Relaxed structures: I4/mmm In(101) on P-3m1 La2O3(0001)

4 cells of In(101) on 3 of La2O3(0001), with [1-1-1] along [1-100]; the film is strained by +2.8% and +2.1% in the plane and −4.1% along its normal. The learned potential PET-MAD placed the film on the substrate, for up to three pairs of terminations. DFT then relaxed up to 6 Å on each side of the interface, with the rest of the substrate held and the rest of the film rigid, and the same atoms of each slab alone.

The strained slab of I4/mmm In(101) alone (In20), relaxed in r2SCAN+rVV10:
20
Lattice="0 6.7967 0 -5.8861 -3.3984 0 0 0 24" pbc="T T F"
In -3.671 -1.733 6.849
In -0.728 -0.034 6.849
In -3.671 1.666 6.849
In -0.728 3.365 6.849
In -5.645 -1.732 9.447
In -2.702 -0.032 9.447
In -5.645 1.667 9.447
In -2.702 3.366 9.447
In -4.674 -0.023 11.995
In -1.731 1.676 11.995
In -4.674 3.375 11.995
In -1.731 5.075 11.995
In -3.701 -1.717 14.524
In -0.758 -0.018 14.524
In -3.701 1.681 14.524
In -0.758 3.381 14.524
In -5.668 -1.702 17.161
In -2.725 -0.002 17.161
In -5.668 1.697 17.161
In -2.725 3.396 17.161
